Relaxed structures from a DFT study of SiCl4 adsorbed on amorphous InGaZnO4 with 6.9 OH per nm²

They can include metastable forms and reference structures, such as a clean host or a free molecule. Learned potentials proposed many of the starting structures, and made any amorphous part.

A slab (Cl4Ga12H14In12O55SiZn12), relaxed in r2SCAN+rVV10 with the first 49 atoms held:
110
Lattice="10.829 0 0 0.3179 10.7511 0 0 0 33" pbc="T T F"
H 6.159 1.301 5.038
H 9.985 6.903 5
O 6.706 1.677 5.732
H 1.831 8.44 5.737
O 10.09 6.826 5.95
H 6.772 5.285 6.134
O 8.868 9.608 6.05
O 2.513 8.651 6.381
H 3.297 10.146 6.561
Zn 3.717 7.121 6.902
Zn 6.086 3.032 7.03
O 6.423 4.947 6.963
O 2.601 5.678 7.016
In 7.698 0.346 7.124
Zn 0.766 6.134 7.088
Ga 9.493 8.29 7.071
O 3.888 10.652 7.162
O 5.386 7.717 7.442
O 4.489 2.702 8.114
O 0.259 7.92 8.051
O 1.716 3.176 8.243
Zn 1.709 9.127 8.236
Ga 4.83 9.322 8.173
O 7.258 2.042 8.269
In 2.622 1.39 8.402
H 9.552 5.044 8.396
O 10.501 5.272 8.447
O 8.415 7.617 8.45
O 6.345 10.305 8.376
In 3.377 4.463 8.578
In 6.727 6.307 8.645
O 9.246 10.389 8.787
O 0.994 0.127 8.881
O 3.435 8.629 9.243
In 5.629 1.426 9.6
O 8.09 4.944 9.619
O 4.987 5.459 9.582
Ga 10.218 0.599 9.681
O 9.913 2.411 9.734
Zn 8.079 2.971 9.749
In 10.23 7.105 9.838
In 7.68 9.351 9.783
In 0.573 3.853 9.89
O 3.678 0.929 10.12
O 2.184 5.177 10.183
Zn 4.381 7.154 10.381
O 6.287 7.765 10.385
O 6.467 2.804 10.964
Zn 2.419 8.977 10.968
O 6.622 0.104 10.95
O 0.574 8.492 10.891
O 1.54 2.343 11.1
O 10.396 5.535 11.212
Zn 5.676 4.577 11.282
Ga 8.674 4.978 11.443
O 8.795 8.325 11.436
O 9.999 0.336 11.528
Ga 2.894 1.192 11.87
O 3.311 7.334 11.911
Ga 7.151 7.556 12.079
Ga 10.307 9.337 12.106
O 8.891 3.276 12.165
O 7.168 5.729 12.202
In 2.306 5.441 12.277
In 10.755 2.186 12.433
O 2.974 10.094 12.364
In 6.581 1.273 12.583
O 4.234 4.547 12.612
O 4.46 1.578 12.943
O 6.097 8.716 13.034
Zn 4.176 8.645 13.082
O 1.667 1.398 13.458
O 0.967 4.098 13.49
Ga 4.737 3.227 13.757
O 1.265 6.661 13.795
O 10.836 9.611 13.866
O 7.541 0.104 14.042
O 6.599 2.948 13.991
Ga 8.394 3.362 13.98
Zn 1.834 10.363 14.188
O 9.755 2.156 14.425
O 9.106 4.977 14.398
H 1.885 7.082 14.411
O 8.303 7.872 14.431
Ga 7.128 9.254 14.452
Ga 10.984 5.381 14.696
H 4.296 10.72 14.759
Zn 9.321 0.385 14.889
O 3.845 9.864 14.869
Cl 4.345 7.112 15.047
In 1.506 2.649 15.081
O 3.63 3.206 15.267
Zn 10.281 8.408 15.29
Ga 8.421 6.341 15.474
O 1.013 0.803 15.944
H 3.761 3.95 15.869
O 10.223 6.648 15.93
O 6.009 9.326 16.007
O 0.964 4.37 16.135
O 9.43 9.873 16.331
Si 4.243 9.019 16.376
O 7.142 5.692 16.517
Cl 2.033 8.557 16.574
H 1.52 0.512 16.714
H 6.486 6.329 16.823
H 6.498 9.527 16.816
H 0.55 4.474 16.996
H 9.919 10.119 17.122
Cl 3.795 0.102 17.523
Cl 4.772 7.818 18.065

A slab (Cl4Ga12H14In12O55SiZn12), relaxed in r2SCAN+rVV10 with the first 49 atoms held:
110
Lattice="10.829 0 0 0.3179 10.7511 0 0 0 33" pbc="T T F"
H 6.159 1.301 5.038
H 9.985 6.903 5
O 6.706 1.677 5.732
H 1.831 8.44 5.737
O 10.09 6.826 5.95
H 6.772 5.285 6.134
O 8.868 9.608 6.05
O 2.513 8.651 6.381
H 3.297 10.146 6.561
Zn 3.717 7.121 6.902
Zn 6.086 3.032 7.03
O 6.423 4.947 6.963
O 2.601 5.678 7.016
In 7.698 0.346 7.124
Zn 0.766 6.134 7.088
Ga 9.493 8.29 7.071
O 3.888 10.652 7.162
O 5.386 7.717 7.442
O 4.489 2.702 8.114
O 0.259 7.92 8.051
O 1.716 3.176 8.243
Zn 1.709 9.127 8.236
Ga 4.83 9.322 8.173
O 7.258 2.042 8.269
In 2.622 1.39 8.402
H 9.552 5.044 8.396
O 10.501 5.272 8.447
O 8.415 7.617 8.45
O 6.345 10.305 8.376
In 3.377 4.463 8.578
In 6.727 6.307 8.645
O 9.246 10.389 8.787
O 0.994 0.127 8.881
O 3.435 8.629 9.243
In 5.629 1.426 9.6
O 8.09 4.944 9.619
O 4.987 5.459 9.582
Ga 10.218 0.599 9.681
O 9.913 2.411 9.734
Zn 8.079 2.971 9.749
In 10.23 7.105 9.838
In 7.68 9.351 9.783
In 0.573 3.853 9.89
O 3.678 0.929 10.12
O 2.184 5.177 10.183
Zn 4.381 7.154 10.381
O 6.287 7.765 10.385
O 6.467 2.804 10.964
Zn 2.419 8.977 10.968
O 0.567 8.506 10.879
O 6.594 0.079 10.971
O 1.539 2.361 11.115
O 10.392 5.535 11.211
Zn 5.658 4.565 11.299
Ga 8.671 4.971 11.439
O 8.768 8.322 11.437
O 9.959 0.35 11.522
Ga 2.899 1.194 11.865
O 3.309 7.309 11.91
Ga 7.121 7.538 12.08
Ga 10.277 9.343 12.073
O 8.904 3.303 12.223
O 7.173 5.713 12.214
In 2.308 5.414 12.277
O 3.059 10.1 12.329
In 10.755 2.188 12.449
In 6.544 1.278 12.587
O 4.235 4.558 12.645
O 4.461 1.645 12.854
O 6.02 8.505 13.195
Zn 4.11 8.601 13.15
O 1.625 1.333 13.445
O 0.966 4.05 13.531
Ga 4.712 3.223 13.793
O 1.316 6.588 13.809
O 10.819 9.634 13.812
O 6.594 2.934 14.017
Ga 8.39 3.351 14.032
O 7.463 0.06 14.051
Zn 1.91 10.291 14.169
H 1.878 7.26 14.258
O 8.417 7.894 14.391
O 9.744 2.125 14.463
Ga 7.108 9.192 14.512
O 9.103 4.949 14.558
Zn 9.262 0.322 14.747
O 2.897 8.66 14.718
Ga 0.24 5.332 14.752
In 1.499 2.529 15.114
Zn 10.372 8.416 15.211
O 3.6 2.987 15.261
Cl 5.083 5.837 15.479
Ga 8.572 6.425 15.486
H 3.3 8.668 15.592
O 10.361 6.686 15.948
O 1.394 0.625 15.995
H 3.876 3.434 16.083
O 0.924 4.242 16.18
O 6.348 8.999 16.175
O 9.969 10.005 16.337
H 0.636 0.364 16.536
H 6.905 7.673 16.705
H 6.245 9.786 16.715
O 7.303 6.731 16.828
H 0.538 4.339 17.054
H 9.344 9.925 17.062
Si 6.051 5.561 17.342
Cl 7.584 4.111 17.378
Cl 4.577 4.084 17.997
Cl 5.568 6.826 18.911

A slab (Cl4Ga12H14In12O55SiZn12), relaxed in r2SCAN+rVV10 with the first 49 atoms held:
110
Lattice="10.829 0 0 0.3179 10.7511 0 0 0 33" pbc="T T F"
H 6.159 1.301 5.038
H 9.985 6.903 5
O 6.706 1.677 5.732
H 1.831 8.44 5.737
O 10.09 6.826 5.95
H 6.772 5.285 6.134
O 8.868 9.608 6.05
O 2.513 8.651 6.381
H 3.297 10.146 6.561
Zn 3.717 7.121 6.902
Zn 6.086 3.032 7.03
O 6.423 4.947 6.963
O 2.601 5.678 7.016
In 7.698 0.346 7.124
Zn 0.766 6.134 7.088
Ga 9.493 8.29 7.071
O 3.888 10.652 7.162
O 5.386 7.717 7.442
O 4.489 2.702 8.114
O 0.259 7.92 8.051
O 1.716 3.176 8.243
Zn 1.709 9.127 8.236
Ga 4.83 9.322 8.173
O 7.258 2.042 8.269
In 2.622 1.39 8.402
H 9.552 5.044 8.396
O 10.501 5.272 8.447
O 8.415 7.617 8.45
O 6.345 10.305 8.376
In 3.377 4.463 8.578
In 6.727 6.307 8.645
O 9.246 10.389 8.787
O 0.994 0.127 8.881
O 3.435 8.629 9.243
In 5.629 1.426 9.6
O 8.09 4.944 9.619
O 4.987 5.459 9.582
Ga 10.218 0.599 9.681
O 9.913 2.411 9.734
Zn 8.079 2.971 9.749
In 10.23 7.105 9.838
In 7.68 9.351 9.783
In 0.573 3.853 9.89
O 3.678 0.929 10.12
O 2.184 5.177 10.183
Zn 4.381 7.154 10.381
O 6.287 7.765 10.385
O 6.467 2.804 10.964
Zn 2.419 8.977 10.968
O 0.566 8.502 10.882
O 6.587 0.077 10.973
O 1.54 2.359 11.111
O 10.401 5.539 11.212
Zn 5.68 4.578 11.286
Ga 8.679 4.982 11.435
O 8.768 8.32 11.441
O 9.959 0.338 11.519
Ga 2.892 1.19 11.863
O 3.296 7.318 11.902
Ga 7.119 7.548 12.086
Ga 10.28 9.333 12.083
O 8.905 3.3 12.185
O 7.184 5.72 12.214
In 2.3 5.433 12.277
O 3.047 10.107 12.324
In 10.749 2.173 12.428
In 6.528 1.25 12.605
O 4.261 4.615 12.647
O 4.442 1.651 12.886
Zn 4.097 8.612 13.149
O 6 8.491 13.182
O 1.628 1.335 13.445
O 0.956 4.071 13.521
Ga 4.731 3.251 13.749
O 1.326 6.593 13.836
O 10.806 9.617 13.828
O 6.596 2.938 14.008
Ga 8.398 3.348 13.989
O 7.409 0.035 14.088
Zn 1.891 10.295 14.185
H 1.859 7.28 14.29
O 9.742 2.099 14.407
O 9.113 4.925 14.538
O 8.36 7.915 14.463
Ga 7.008 9.17 14.579
Zn 9.22 0.305 14.732
Ga 0.196 5.359 14.743
O 2.918 8.694 14.737
In 1.484 2.566 15.077
O 3.595 3.212 15.246
Zn 10.26 8.414 15.238
Ga 8.457 6.371 15.496
H 3.409 8.778 15.562
H 3.662 3.986 15.816
O 10.28 6.67 15.947
O 1.421 0.688 16.012
O 5.999 9.023 16.083
O 0.954 4.284 16.18
O 9.978 10.044 16.345
H 0.641 0.435 16.525
O 7.058 6.041 16.556
H 5.99 9.822 16.619
H 6.558 6.861 16.672
H 0.501 4.348 17.025
H 9.361 10.007 17.081
Cl 5.559 1.688 17.186
Cl 8.675 2.778 17.325
Si 7.146 1.986 18.394
Cl 7.741 0.191 19.145
Cl 6.653 3.217 19.91

A slab (Cl4Ga12H14In12O55SiZn12), relaxed in r2SCAN+rVV10 with the first 49 atoms held:
110
Lattice="10.829 0 0 0.3179 10.7511 0 0 0 33" pbc="T T F"
H 6.159 1.301 5.038
H 9.985 6.903 5
O 6.706 1.677 5.732
H 1.831 8.44 5.737
O 10.09 6.826 5.95
H 6.772 5.285 6.134
O 8.868 9.608 6.05
O 2.513 8.651 6.381
H 3.297 10.146 6.561
Zn 3.717 7.121 6.902
Zn 6.086 3.032 7.03
O 6.423 4.947 6.963
O 2.601 5.678 7.016
In 7.698 0.346 7.124
Zn 0.766 6.134 7.088
Ga 9.493 8.29 7.071
O 3.888 10.652 7.162
O 5.386 7.717 7.442
O 4.489 2.702 8.114
O 0.259 7.92 8.051
O 1.716 3.176 8.243
Zn 1.709 9.127 8.236
Ga 4.83 9.322 8.173
O 7.258 2.042 8.269
In 2.622 1.39 8.402
H 9.552 5.044 8.396
O 10.501 5.272 8.447
O 8.415 7.617 8.45
O 6.345 10.305 8.376
In 3.377 4.463 8.578
In 6.727 6.307 8.645
O 9.246 10.389 8.787
O 0.994 0.127 8.881
O 3.435 8.629 9.243
In 5.629 1.426 9.6
O 8.09 4.944 9.619
O 4.987 5.459 9.582
Ga 10.218 0.599 9.681
O 9.913 2.411 9.734
Zn 8.079 2.971 9.749
In 10.23 7.105 9.838
In 7.68 9.351 9.783
In 0.573 3.853 9.89
O 3.678 0.929 10.12
O 2.184 5.177 10.183
Zn 4.381 7.154 10.381
O 6.287 7.765 10.385
O 6.467 2.804 10.964
Zn 2.419 8.977 10.968
O 0.553 8.517 10.886
O 6.563 0.063 10.976
O 1.543 2.36 11.131
O 10.406 5.537 11.196
Zn 5.663 4.554 11.274
Ga 8.685 4.987 11.42
O 9.966 0.326 11.529
O 8.754 8.309 11.476
Ga 2.908 1.194 11.887
O 3.297 7.314 11.905
Ga 7.096 7.537 12.048
Ga 10.274 9.323 12.119
O 8.949 3.341 12.212
O 7.193 5.714 12.207
In 2.314 5.429 12.266
O 3.093 10.105 12.306
In 10.754 2.15 12.446
In 6.488 1.218 12.624
O 4.296 4.657 12.676
O 4.435 1.741 12.913
O 5.991 8.335 13.247
Zn 4.076 8.611 13.187
O 1.602 1.278 13.462
O 1.014 4.041 13.51
O 1.083 6.604 13.641
Ga 4.823 3.337 13.831
O 10.695 9.534 13.901
O 6.66 2.861 14.012
Ga 8.428 3.388 14.003
O 7.735 10.657 14.001
H 5.798 5.903 14.13
H 1.594 7.279 14.134
Zn 1.799 10.262 14.249
O 9.713 2.104 14.426
O 9.081 5.044 14.595
Ga 6.906 9.152 14.644
Zn 9.167 0.315 14.732
Ga 10.972 5.299 14.653
O 2.803 8.65 14.688
O 8.19 7.812 14.929
O 6.056 5.516 14.977
In 1.575 2.554 15.075
O 3.642 3.229 15.294
Ga 7.721 6.097 15.448
Zn 10.008 8.391 15.393
H 3.295 8.717 15.518
H 3.723 3.989 15.886
O 5.597 9.376 15.868
O 1.4 0.684 16.009
O 0.672 4.145 16.134
O 10.959 6.82 16.09
H 5.592 10.245 16.278
O 9.77 10.071 16.388
H 0.694 0.485 16.635
H 10.829 4.011 16.813
Cl 3.052 6.205 16.754
H 9.116 10.074 17.092
Si 1.174 6.824 17.316
Cl 8.005 5.735 17.56
Cl 1.425 8.726 17.998
Cl 0.582 5.704 18.904

A slab (Cl4Ga12H14In12O55SiZn12), relaxed in r2SCAN+rVV10 with the first 49 atoms held:
110
Lattice="10.829 0 0 0.3179 10.7511 0 0 0 33" pbc="T T F"
H 6.159 1.301 5.038
H 9.985 6.903 5
O 6.706 1.677 5.732
H 1.831 8.44 5.737
O 10.09 6.826 5.95
H 6.772 5.285 6.134
O 8.868 9.608 6.05
O 2.513 8.651 6.381
H 3.297 10.146 6.561
Zn 3.717 7.121 6.902
Zn 6.086 3.032 7.03
O 6.423 4.947 6.963
O 2.601 5.678 7.016
In 7.698 0.346 7.124
Zn 0.766 6.134 7.088
Ga 9.493 8.29 7.071
O 3.888 10.652 7.162
O 5.386 7.717 7.442
O 4.489 2.702 8.114
O 0.259 7.92 8.051
O 1.716 3.176 8.243
Zn 1.709 9.127 8.236
Ga 4.83 9.322 8.173
O 7.258 2.042 8.269
In 2.622 1.39 8.402
H 9.552 5.044 8.396
O 10.501 5.272 8.447
O 8.415 7.617 8.45
O 6.345 10.305 8.376
In 3.377 4.463 8.578
In 6.727 6.307 8.645
O 9.246 10.389 8.787
O 0.994 0.127 8.881
O 3.435 8.629 9.243
In 5.629 1.426 9.6
O 8.09 4.944 9.619
O 4.987 5.459 9.582
Ga 10.218 0.599 9.681
O 9.913 2.411 9.734
Zn 8.079 2.971 9.749
In 10.23 7.105 9.838
In 7.68 9.351 9.783
In 0.573 3.853 9.89
O 3.678 0.929 10.12
O 2.184 5.177 10.183
Zn 4.381 7.154 10.381
O 6.287 7.765 10.385
O 6.467 2.804 10.964
Zn 2.419 8.977 10.968
O 0.599 8.461 10.878
O 6.56 0.095 10.991
O 10.395 5.418 11.181
O 8.825 8.269 11.237
O 1.501 2.285 11.308
Zn 5.692 4.593 11.255
O 9.933 0.3 11.496
Ga 8.674 4.938 11.582
Ga 2.945 1.198 11.761
O 3.299 7.411 11.902
Ga 10.235 9.267 12.045
In 2.301 5.494 12.232
O 7.1 5.699 12.17
Ga 7.136 7.581 12.157
In 10.546 2.225 12.362
O 8.697 3.184 12.441
O 2.774 10.272 12.386
O 4.199 4.638 12.547
In 6.579 1.328 12.611
O 4.32 1.668 12.899
O 5.876 8.612 13.15
Zn 4.001 8.703 13.232
O 0.959 4.006 13.441
Ga 4.597 3.303 13.699
O 8.237 7.926 13.724
O 1.344 6.564 13.78
O 10.794 9.459 13.766
O 9.181 5.242 13.892
O 7.56 0.073 13.99
O 6.383 2.965 13.966
Zn 1.708 10.385 14.082
O 0.078 1.355 14.197
Ga 7.977 3.836 14.212
H 1.824 7.312 14.219
Ga 7.013 9.248 14.509
Ga 10.935 5.404 14.554
Zn 9.31 0.377 14.671
O 2.677 8.656 14.694
In 1.492 2.685 15.049
Ga 8.365 6.641 15.042
O 3.536 3.489 15.23
O 7.087 5.278 15.345
Zn 10.426 8.461 15.334
O 2.304 0.826 15.41
H 3.264 0.722 15.494
O 8.802 2.746 15.537
H 3.467 4.41 15.51
H 3.15 8.811 15.521
O 10.101 6.701 15.773
Cl 5.342 10.145 15.848
O 0.853 4.427 16.044
O 7.545 8.15 16.069
H 6.872 5.067 16.259
O 9.97 10.065 16.288
H 6.902 8.124 16.784
H 0.424 4.532 16.899
H 9.239 9.934 16.899
Si 8.851 2.62 17.111
Cl 10.678 1.914 17.737
Cl 7.415 1.385 17.843
Cl 8.643 4.435 18.063

A slab (Cl4Ga12H14In12O55SiZn12), relaxed in r2SCAN+rVV10 with the first 49 atoms held:
110
Lattice="10.829 0 0 0.3179 10.7511 0 0 0 33" pbc="T T F"
H 6.159 1.301 5.038
H 9.985 6.903 5
O 6.706 1.677 5.732
H 1.831 8.44 5.737
O 10.09 6.826 5.95
H 6.772 5.285 6.134
O 8.868 9.608 6.05
O 2.513 8.651 6.381
H 3.297 10.146 6.561
Zn 3.717 7.121 6.902
Zn 6.086 3.032 7.03
O 6.423 4.947 6.963
O 2.601 5.678 7.016
In 7.698 0.346 7.124
Zn 0.766 6.134 7.088
Ga 9.493 8.29 7.071
O 3.888 10.652 7.162
O 5.386 7.717 7.442
O 4.489 2.702 8.114
O 0.259 7.92 8.051
O 1.716 3.176 8.243
Zn 1.709 9.127 8.236
Ga 4.83 9.322 8.173
O 7.258 2.042 8.269
In 2.622 1.39 8.402
H 9.552 5.044 8.396
O 10.501 5.272 8.447
O 8.415 7.617 8.45
O 6.345 10.305 8.376
In 3.377 4.463 8.578
In 6.727 6.307 8.645
O 9.246 10.389 8.787
O 0.994 0.127 8.881
O 3.435 8.629 9.243
In 5.629 1.426 9.6
O 8.09 4.944 9.619
O 4.987 5.459 9.582
Ga 10.218 0.599 9.681
O 9.913 2.411 9.734
Zn 8.079 2.971 9.749
In 10.23 7.105 9.838
In 7.68 9.351 9.783
In 0.573 3.853 9.89
O 3.678 0.929 10.12
O 2.184 5.177 10.183
Zn 4.381 7.154 10.381
O 6.287 7.765 10.385
O 6.467 2.804 10.964
Zn 2.419 8.977 10.968
O 0.55 8.516 10.898
O 6.563 0.061 10.974
O 1.545 2.349 11.121
O 10.408 5.543 11.2
Zn 5.668 4.556 11.276
Ga 8.687 4.988 11.423
O 9.959 0.335 11.527
O 8.751 8.315 11.479
Ga 2.908 1.181 11.885
O 3.29 7.305 11.902
Ga 7.095 7.542 12.047
Ga 10.265 9.335 12.12
O 8.947 3.354 12.229
O 7.199 5.721 12.215
In 2.314 5.421 12.275
O 3.106 10.088 12.31
In 10.76 2.164 12.445
In 6.502 1.226 12.612
O 4.302 4.657 12.68
O 4.438 1.726 12.902
O 5.997 8.342 13.249
Zn 4.079 8.589 13.191
O 1.603 1.247 13.448
O 1.016 4.002 13.494
Ga 4.826 3.319 13.812
O 1.154 6.554 13.756
O 10.676 9.562 13.902
O 6.666 2.878 13.969
Ga 8.437 3.401 14.033
O 7.73 10.677 14.014
H 5.843 5.875 14.138
Zn 1.804 10.22 14.232
H 1.655 7.239 14.254
O 9.749 2.133 14.418
O 9.12 5.043 14.648
Zn 9.154 0.371 14.732
Ga 0.197 5.233 14.695
O 2.807 8.599 14.691
Ga 6.875 9.183 14.652
O 6.101 5.534 15.004
O 8.165 7.873 15.006
In 1.602 2.486 15.078
O 3.672 3.192 15.29
Ga 7.762 6.133 15.447
Zn 9.968 8.52 15.435
H 3.282 8.686 15.528
O 5.539 9.439 15.839
H 3.772 3.926 15.908
O 1.429 0.614 16.011
O 0.866 4.133 16.129
H 5.525 10.32 16.223
O 9.829 10.222 16.42
H 0.66 0.433 16.57
Cl 10.977 6.918 16.564
Cl 7.6 2.799 17.049
H 0.372 4.124 16.961
H 9.192 10.282 17.137
O 7.92 5.8 17.239
Si 7.999 4.514 18.134
Cl 9.877 4.232 18.927
Cl 6.701 4.559 19.689

A slab (Ga12H14In12O55Zn12), relaxed in r2SCAN+rVV10 with the first 49 atoms held:
105
Lattice="10.829 0 0 0.3179 10.7511 0 0 0 29" pbc="T T F"
H 6.159 1.301 5.038
H 9.985 6.903 5
O 6.706 1.677 5.732
H 1.831 8.44 5.737
O 10.09 6.826 5.95
H 6.772 5.285 6.134
O 8.868 9.608 6.05
O 2.513 8.651 6.381
H 3.297 10.146 6.561
Zn 3.717 7.121 6.902
Zn 6.086 3.032 7.03
O 6.423 4.947 6.963
O 2.601 5.678 7.016
In 7.698 0.346 7.124
Zn 0.766 6.134 7.088
Ga 9.493 8.29 7.071
O 3.888 10.652 7.162
O 5.386 7.717 7.442
O 4.489 2.702 8.114
O 0.259 7.92 8.051
O 1.716 3.176 8.243
Zn 1.709 9.127 8.236
Ga 4.83 9.322 8.173
O 7.258 2.042 8.269
In 2.622 1.39 8.402
H 9.552 5.044 8.396
O 10.501 5.272 8.447
O 8.415 7.617 8.45
O 6.345 10.305 8.376
In 3.377 4.463 8.578
In 6.727 6.307 8.645
O 9.246 10.389 8.787
O 0.994 0.127 8.881
O 3.435 8.629 9.243
In 5.629 1.426 9.6
O 8.09 4.944 9.619
O 4.987 5.459 9.582
Ga 10.218 0.599 9.681
O 9.913 2.411 9.734
Zn 8.079 2.971 9.749
In 10.23 7.105 9.838
In 7.68 9.351 9.783
In 0.573 3.853 9.89
O 3.678 0.929 10.12
O 2.184 5.177 10.183
Zn 4.381 7.154 10.381
O 6.287 7.765 10.385
O 6.467 2.804 10.964
Zn 2.419 8.977 10.968
O 0.566 8.506 10.874
O 6.58 0.076 10.972
O 1.537 2.36 11.135
O 10.404 5.538 11.212
Zn 5.681 4.579 11.289
Ga 8.682 4.981 11.436
O 8.771 8.316 11.439
O 9.959 0.338 11.518
Ga 2.893 1.2 11.862
O 3.297 7.324 11.902
Ga 7.121 7.548 12.081
Ga 10.282 9.33 12.087
O 8.903 3.298 12.187
O 7.187 5.721 12.214
In 2.308 5.432 12.278
O 3.043 10.117 12.318
In 10.737 2.166 12.445
In 6.532 1.259 12.6
O 4.265 4.616 12.655
O 4.436 1.661 12.887
Zn 4.106 8.616 13.139
O 6.005 8.489 13.178
O 1.599 1.321 13.483
O 0.966 4.077 13.523
Ga 4.741 3.255 13.762
O 1.36 6.59 13.85
O 10.83 9.6 13.819
O 6.6 2.944 14.005
Ga 8.4 3.363 13.995
O 7.426 0.04 14.058
Zn 1.892 10.263 14.134
H 1.881 7.277 14.31
O 9.733 2.115 14.431
O 9.12 4.947 14.519
O 8.367 7.964 14.497
Ga 6.997 9.196 14.573
Ga 0.203 5.375 14.746
Zn 9.212 0.321 14.761
O 2.969 8.736 14.758
In 1.511 2.597 15.078
O 3.633 3.206 15.279
Zn 10.245 8.461 15.295
Ga 8.463 6.393 15.484
H 3.54 8.86 15.527
H 3.707 3.984 15.843
O 10.284 6.684 15.938
O 5.873 9.111 16.004
O 1.328 0.762 16.107
O 0.967 4.304 16.184
O 9.873 10.059 16.377
O 7.03 6.033 16.485
H 6.515 6.843 16.597
H 6.119 9.731 16.697
H 10.69 10.459 16.714
H 1.952 0.619 16.825
H 0.471 4.333 17.007
